Relaxed crystal structures

BiTeSe (P-1), relaxed in r2SCAN+rVV10:
{"group": "P-1", "cell": {"a": 8.181, "b": 4.321, "c": 5.93, "alpha": 86.34, "beta": 106.08, "gamma": 105.01}, "sites": [["Bi", "2i", 0.3245, 0.196, 0.2476], ["Te", "2i", 0.966, 0.447, 0.7541], ["Se", "2i", 0.4145, 0.1767, 0.7232]]}

GdBi15Te16Se16 (P1), relaxed in r2SCAN+rVV10:
{"group": "P1", "cell": {"a": 10.124, "b": 10.825, "c": 16, "alpha": 68.75, "beta": 87.66, "gamma": 68.53}, "sites": [["Gd", "1a", 0.9604, 0.1415, 0.0956], ["Bi", "1a", 0.1779, 0.4248, 0.0951], ["Bi", "1a", 0.4289, 0.6754, 0.0906], ["Bi", "1a", 0.6752, 0.9218, 0.0963], ["Bi", "1a", 0.9255, 0.1758, 0.5937], ["Bi", "1a", 0.1766, 0.4265, 0.5964], ["Bi", "1a", 0.4247, 0.6788, 0.5922], ["Bi", "1a", 0.6752, 0.9256, 0.5915], ["Bi", "1a", 0.0691, 0.823, 0.9043], ["Bi", "1a", 0.328, 0.0788, 0.9034], ["Bi", "1a", 0.5826, 0.3227, 0.9164], ["Bi", "1a", 0.825, 0.5584, 0.9154], ["Bi", "1a", 0.0706, 0.823, 0.4083], ["Bi", "1a", 0.3216, 0.0822, 0.4071], ["Bi", "1a", 0.5756, 0.3261, 0.4037], ["Bi", "1a", 0.8222, 0.5742, 0.4068], ["Te", "1a", 0.7448, 0.476, 0.2574], ["Te", "1a", 0.998, 0.7227, 0.2596], ["Te", "1a", 0.2336, 0.979, 0.2543], ["Te", "1a", 0.5007, 0.2232, 0.2585], ["Te", "1a", 0.7448, 0.4732, 0.7613], ["Te", "1a", 0.9902, 0.7237, 0.7603], ["Te", "1a", 0.2462, 0.9741, 0.7605], ["Te", "1a", 0.4949, 0.2301, 0.7599], ["Te", "1a", 0.252, 0.5309, 0.7403], ["Te", "1a", 0.5053, 0.7761, 0.74], ["Te", "1a", 0.749, 0.0278, 0.7377], ["Te", "1a", 0.0034, 0.2755, 0.7409], ["Te", "1a", 0.2592, 0.5253, 0.24], ["Te", "1a", 0.4969, 0.7774, 0.2383], ["Te", "1a", 0.7613, 0.0218, 0.2402], ["Te", "1a", 0.0054, 0.2754, 0.2389], ["Se", "1a", 0.6956, 0.3956, 0.0452], ["Se", "1a", 0.9327, 0.6591, 0.0388], ["Se", "1a", 0.18, 0.9144, 0.0356], ["Se", "1a", 0.4339, 0.16, 0.0395], ["Se", "1a", 0.6811, 0.4131, 0.5366], ["Se", "1a", 0.9293, 0.662, 0.5376], ["Se", "1a", 0.1809, 0.9157, 0.5353], ["Se", "1a", 0.4296, 0.1628, 0.5351], ["Se", "1a", 0.3166, 0.5906, 0.9618], ["Se", "1a", 0.5698, 0.839, 0.9616], ["Se", "1a", 0.8223, 0.0821, 0.9665], ["Se", "1a", 0.0751, 0.3291, 0.9664], ["Se", "1a", 0.3172, 0.5888, 0.4633], ["Se", "1a", 0.5638, 0.8412, 0.4596], ["Se", "1a", 0.8188, 0.0893, 0.462], ["Se", "1a", 0.0674, 0.3396, 0.4637]]}

GdBi15Te15Se16S (P1), relaxed in r2SCAN+rVV10:
{"group": "P1", "cell": {"a": 11.129, "b": 12.084, "c": 13.148, "alpha": 72.95, "beta": 69.21, "gamma": 100.71}, "sites": [["Gd", "1a", 0.0926, 0.9568, 0.1449], ["Bi", "1a", 0.3444, 0.5506, 0.2797], ["Bi", "1a", 0.6093, 0.1784, 0.4065], ["Bi", "1a", 0.8562, 0.8112, 0.5281], ["Bi", "1a", 0.1028, 0.4294, 0.6546], ["Bi", "1a", 0.37, 0.06, 0.7745], ["Bi", "1a", 0.607, 0.6796, 0.9037], ["Bi", "1a", 0.8552, 0.3013, 0.0313], ["Bi", "1a", 0.8841, 0.0684, 0.8395], ["Bi", "1a", 0.1486, 0.7064, 0.9791], ["Bi", "1a", 0.3991, 0.3219, 0.0967], ["Bi", "1a", 0.639, 0.9412, 0.2288], ["Bi", "1a", 0.907, 0.5862, 0.3398], ["Bi", "1a", 0.1339, 0.1905, 0.4824], ["Bi", "1a", 0.3877, 0.8186, 0.6026], ["Bi", "1a", 0.6496, 0.4489, 0.7183], ["Te", "1a", 0.3282, 0.7979, 0.3903], ["Te", "1a", 0.5868, 0.4244, 0.5108], ["S", "1a", 0.8344, 0.067, 0.642], ["Te", "1a", 0.0751, 0.6803, 0.7678], ["Te", "1a", 0.3314, 0.3015, 0.8857], ["Te", "1a", 0.5749, 0.9236, 0.0168], ["Te", "1a", 0.8337, 0.5528, 0.137], ["Te", "1a", 0.0822, 0.1685, 0.2551], ["Te", "1a", 0.6887, 0.1927, 0.6134], ["Te", "1a", 0.9207, 0.8332, 0.7363], ["Te", "1a", 0.1673, 0.4484, 0.863], ["Te", "1a", 0.4163, 0.0765, 0.9921], ["Te", "1a", 0.6633, 0.6945, 0.1192], ["Te", "1a", 0.9219, 0.3216, 0.2354], ["Te", "1a", 0.1682, 0.9495, 0.3635], ["Te", "1a", 0.4175, 0.5662, 0.4902], ["Se", "1a", 0.1748, 0.7376, 0.1799], ["Se", "1a", 0.4088, 0.3388, 0.3143], ["Se", "1a", 0.6707, 0.9683, 0.4351], ["Se", "1a", 0.9248, 0.6037, 0.5559], ["Se", "1a", 0.1684, 0.2199, 0.6802], ["Se", "1a", 0.4272, 0.8478, 0.8066], ["Se", "1a", 0.6748, 0.4718, 0.9323], ["Se", "1a", 0.9208, 0.0906, 0.0527], ["Se", "1a", 0.8241, 0.2785, 0.8206], ["Se", "1a", 0.0864, 0.916, 0.9391], ["Se", "1a", 0.3257, 0.527, 0.0697], ["Se", "1a", 0.5764, 0.1519, 0.1998], ["Se", "1a", 0.8292, 0.7878, 0.3173], ["Se", "1a", 0.0692, 0.4008, 0.4452], ["Se", "1a", 0.3296, 0.0308, 0.5711], ["Se", "1a", 0.578, 0.6541, 0.695]]}

LaGdBi14Te16Se16 (P1), relaxed in r2SCAN+rVV10:
{"group": "P1", "cell": {"a": 11.344, "b": 11.973, "c": 13.171, "alpha": 72.36, "beta": 69.65, "gamma": 101.36}, "sites": [["Gd", "1a", 0.1075, 0.971, 0.1362], ["Bi", "1a", 0.3506, 0.5582, 0.274], ["Bi", "1a", 0.6039, 0.184, 0.3938], ["Bi", "1a", 0.8493, 0.7908, 0.5353], ["Bi", "1a", 0.1126, 0.435, 0.645], ["Bi", "1a", 0.3644, 0.0617, 0.7694], ["Bi", "1a", 0.6028, 0.671, 0.8959], ["Bi", "1a", 0.8618, 0.307, 0.0296], ["Bi", "1a", 0.8902, 0.0627, 0.8477], ["Bi", "1a", 0.1485, 0.7046, 0.9809], ["Bi", "1a", 0.3854, 0.3131, 0.1067], ["Bi", "1a", 0.6373, 0.9368, 0.2309], ["Bi", "1a", 0.907, 0.5877, 0.3377], ["Bi", "1a", 0.1444, 0.1888, 0.4798], ["Bi", "1a", 0.4016, 0.8165, 0.6025], ["La", "1a", 0.6416, 0.4002, 0.7417], ["Te", "1a", 0.3295, 0.8022, 0.3905], ["Te", "1a", 0.5887, 0.4283, 0.5027], ["Te", "1a", 0.8296, 0.0475, 0.6394], ["Te", "1a", 0.087, 0.6795, 0.7628], ["Te", "1a", 0.3088, 0.2853, 0.9001], ["Te", "1a", 0.5825, 0.9245, 0.0149], ["Te", "1a", 0.8368, 0.5583, 0.1312], ["Te", "1a", 0.0733, 0.1677, 0.2646], ["Te", "1a", 0.6771, 0.2037, 0.6073], ["Te", "1a", 0.9159, 0.8161, 0.7437], ["Te", "1a", 0.1667, 0.4494, 0.8606], ["Te", "1a", 0.4341, 0.0848, 0.9801], ["Te", "1a", 0.6653, 0.6959, 0.1142], ["Te", "1a", 0.92, 0.3252, 0.2368], ["Te", "1a", 0.1655, 0.9473, 0.3653], ["Te", "1a", 0.4213, 0.5706, 0.4854], ["Se", "1a", 0.1748, 0.7403, 0.1784], ["Se", "1a", 0.4143, 0.344, 0.3083], ["Se", "1a", 0.6702, 0.9724, 0.4344], ["Se", "1a", 0.9168, 0.5842, 0.5597], ["Se", "1a", 0.168, 0.2182, 0.682], ["Se", "1a", 0.4242, 0.8482, 0.8083], ["Se", "1a", 0.6602, 0.4577, 0.945], ["Se", "1a", 0.9165, 0.0897, 0.0609], ["Se", "1a", 0.8365, 0.2804, 0.816], ["Se", "1a", 0.0904, 0.9182, 0.9381], ["Se", "1a", 0.327, 0.5277, 0.0669], ["Se", "1a", 0.5819, 0.1538, 0.1921], ["Se", "1a", 0.843, 0.7966, 0.31], ["Se", "1a", 0.0805, 0.4018, 0.4398], ["Se", "1a", 0.3349, 0.0293, 0.5679], ["Se", "1a", 0.5782, 0.6416, 0.695]]}

GdBi15Te15Se16S (P1), relaxed in r2SCAN+rVV10:
{"group": "P1", "cell": {"a": 13.212, "b": 11.811, "c": 10.125, "alpha": 78.57, "beta": 93.98, "gamma": 77.13}, "sites": [["Gd", "1a", 0.1459, 0.0812, 0.0766], ["Bi", "1a", 0.3874, 0.1161, 0.8212], ["Bi", "1a", 0.6387, 0.1189, 0.5596], ["Bi", "1a", 0.8937, 0.1234, 0.3255], ["Bi", "1a", 0.1392, 0.6204, 0.0214], ["Bi", "1a", 0.3884, 0.6257, 0.7698], ["Bi", "1a", 0.6431, 0.6204, 0.5296], ["Bi", "1a", 0.8901, 0.6267, 0.277], ["Bi", "1a", 0.8567, 0.8827, 0.9331], ["Bi", "1a", 0.1076, 0.883, 0.6773], ["Bi", "1a", 0.3634, 0.879, 0.4288], ["Bi", "1a", 0.6157, 0.8855, 0.1873], ["Bi", "1a", 0.8747, 0.3679, 0.9836], ["Bi", "1a", 0.1089, 0.3648, 0.7379], ["Bi", "1a", 0.3555, 0.3702, 0.4738], ["Bi", "1a", 0.6068, 0.3802, 0.2218], ["Te", "1a", 0.371, 0.3651, 0.1625], ["Te", "1a", 0.3726, 0.8677, 0.1116], ["Te", "1a", 0.6295, 0.3863, 0.9155], ["S", "1a", 0.6406, 0.8975, 0.9051], ["Te", "1a", 0.8699, 0.3638, 0.6707], ["Te", "1a", 0.8708, 0.8626, 0.6252], ["Te", "1a", 0.1183, 0.3674, 0.4152], ["Te", "1a", 0.1263, 0.8702, 0.3538], ["Te", "1a", 0.3745, 0.1353, 0.1275], ["Te", "1a", 0.3729, 0.6377, 0.0775], ["Te", "1a", 0.624, 0.1158, 0.8689], ["Te", "1a", 0.6219, 0.6288, 0.8337], ["Te", "1a", 0.8725, 0.1368, 0.6318], ["Te", "1a", 0.8791, 0.6329, 0.5883], ["Te", "1a", 0.1257, 0.138, 0.3775], ["Te", "1a", 0.1283, 0.6364, 0.3266], ["Se", "1a", 0.0957, 0.346, 1.0178], ["Se", "1a", 0.3344, 0.3576, 0.7613], ["Se", "1a", 0.5811, 0.3591, 0.5157], ["Se", "1a", 0.8346, 0.3649, 0.2645], ["Se", "1a", 0.0867, 0.8671, 0.962], ["Se", "1a", 0.3341, 0.867, 0.7107], ["Se", "1a", 0.5871, 0.8628, 0.4762], ["Se", "1a", 0.8371, 0.8692, 0.2232], ["Se", "1a", 0.9119, 0.6407, -0.01], ["Se", "1a", 0.1615, 0.6408, 0.7314], ["Se", "1a", 0.416, 0.6372, 0.4832], ["Se", "1a", 0.6653, 0.6441, 0.2328], ["Se", "1a", 0.9192, 0.1278, 0.0404], ["Se", "1a", 0.1637, 0.1246, 0.7885], ["Se", "1a", 0.4124, 0.1298, 0.5313], ["Se", "1a", 0.6661, 0.1392, 0.2726]]}

GdBi17Te17Se18S (P1), relaxed in r2SCAN+rVV10:
{"group": "P1", "cell": {"a": 10.037, "b": 17.678, "c": 10.191, "alpha": 79.68, "beta": 79.4, "gamma": 74.72}, "sites": [["Gd", "1a", 0.1991, 0.06, 0.0184], ["Bi", "1a", 0.1886, 0.4136, 0.9938], ["Bi", "1a", 0.1859, 0.7493, 0.9936], ["Bi", "1a", 0.5262, 0.0791, 0.6835], ["Bi", "1a", 0.5213, 0.4161, 0.661], ["Bi", "1a", 0.5164, 0.7503, 0.6575], ["Bi", "1a", 0.8634, 0.0778, 0.3472], ["Bi", "1a", 0.8569, 0.4129, 0.3244], ["Bi", "1a", 0.8514, 0.7481, 0.324], ["Bi", "1a", 0.8127, 0.9257, 0.9982], ["Bi", "1a", 0.8106, 0.5879, 0.006], ["Bi", "1a", 0.8272, 0.2491, 0.0288], ["Bi", "1a", 0.1433, 0.9201, 0.6633], ["Bi", "1a", 0.1482, 0.5836, 0.6705], ["Bi", "1a", 0.1544, 0.2437, 0.7056], ["Bi", "1a", 0.478, 0.9186, 0.3344], ["Bi", "1a", 0.4747, 0.5818, 0.3332], ["Bi", "1a", 0.478, 0.246, 0.3545], ["Te", "1a", 0.5044, 0.2435, 0.0424], ["Te", "1a", 0.4955, 0.5778, 0.0208], ["Te", "1a", 0.487, 0.9147, 0.0186], ["Te", "1a", 0.1644, 0.2408, 0.3814], ["Te", "1a", 0.1602, 0.5736, 0.359], ["Te", "1a", 0.1566, 0.9104, 0.3519], ["Te", "1a", 0.5078, 0.0915, 0.9909], ["Te", "1a", 0.504, 0.424, 0.9723], ["Te", "1a", 0.4982, 0.7608, 0.9682], ["Te", "1a", 0.1768, 0.0891, 0.323], ["Te", "1a", 0.1704, 0.42, 0.3073], ["Te", "1a", 0.1648, 0.7562, 0.3062], ["Te", "1a", 0.8373, 0.2506, 0.7162], ["Te", "1a", 0.8297, 0.592, 0.6914], ["S", "1a", 0.849, 0.9307, 0.7111], ["Te", "1a", 0.8434, 0.0749, 0.6613], ["Te", "1a", 0.8372, 0.4121, 0.6367], ["Te", "1a", 0.8278, 0.7546, 0.6335], ["Se", "1a", 0.126, 0.2339, 0.9875], ["Se", "1a", 0.114, 0.5762, 0.9628], ["Se", "1a", 0.1135, 0.9135, 0.9595], ["Se", "1a", 0.456, 0.2388, 0.6482], ["Se", "1a", 0.4492, 0.5761, 0.6259], ["Se", "1a", 0.4448, 0.9108, 0.6231], ["Se", "1a", 0.7832, 0.2383, 0.3243], ["Se", "1a", 0.7776, 0.5735, 0.3019], ["Se", "1a", 0.7757, 0.9091, 0.2958], ["Se", "1a", 0.8846, 0.7643, 0.0232], ["Se", "1a", 0.887, 0.4275, 0.0259], ["Se", "1a", 0.8972, 0.0881, 0.0539], ["Se", "1a", 0.2115, 0.7595, 0.7024], ["Se", "1a", 0.2172, 0.4234, 0.7025], ["Se", "1a", 0.2274, 0.0839, 0.729], ["Se", "1a", 0.5478, 0.7575, 0.3648], ["Se", "1a", 0.5523, 0.4216, 0.3677], ["Se", "1a", 0.5588, 0.0859, 0.3901]]}

GdBi17Te17Se18S (Cm), relaxed in r2SCAN+rVV10:
{"group": "Cm", "cell": {"a": 15.754, "b": 12.974, "c": 17.699, "beta": 106.35}, "sites": [["Gd", "2a", 0.137, 0, 0.0635], ["Bi", "2a", 0.1662, 0, 0.4097], ["Bi", "2a", 0.1609, 0, 0.7509], ["Bi", "4b", 0.1347, 0.3324, 0.0802], ["Bi", "4b", 0.1627, 0.3335, 0.4167], ["Bi", "4b", 0.1634, 0.3342, 0.7518], ["Bi", "2a", 0.8158, 0, 0.2482], ["Bi", "2a", 0.8406, 0, 0.5864], ["Bi", "2a", 0.8389, 0, 0.9215], ["Bi", "4b", 0.8046, 0.3414, 0.2453], ["Bi", "4b", 0.8379, 0.334, 0.5863], ["Bi", "4b", 0.8419, 0.3332, 0.9213], ["Te", "2a", 0.4565, 0, 0.2488], ["Te", "2a", 0.4848, 0, 0.592], ["Se", "2a", 0.472, 0, 0.9232], ["Te", "4b", 0.4564, 0.3277, 0.2514], ["Te", "4b", 0.4846, 0.3327, 0.5863], ["Te", "4b", 0.4911, 0.3385, 0.9259], ["Te", "2a", 0.4901, 0, 0.0764], ["Te", "2a", 0.517, 0, 0.4138], ["Te", "2a", 0.5208, 0, 0.7575], ["Te", "4b", 0.4986, 0.3377, 0.0901], ["Te", "4b", 0.5205, 0.3362, 0.4168], ["Te", "4b", 0.5195, 0.3326, 0.7535], ["S", "2a", 0.1851, 0, 0.2284], ["Se", "2a", 0.2067, 0, 0.5707], ["Se", "2a", 0.2119, 0, 0.9129], ["Se", "4b", 0.1825, 0.3351, 0.2393], ["Se", "4b", 0.2083, 0.3342, 0.5761], ["Se", "4b", 0.2117, 0.3324, 0.9113], ["Se", "2a", 0.7654, 0, 0.0891], ["Se", "2a", 0.7945, 0, 0.4273], ["Se", "2a", 0.7945, 0, 0.7621], ["Se", "4b", 0.7642, 0.3332, 0.086], ["Se", "4b", 0.797, 0.3327, 0.4269], ["Se", "4b", 0.7936, 0.3343, 0.762]]}
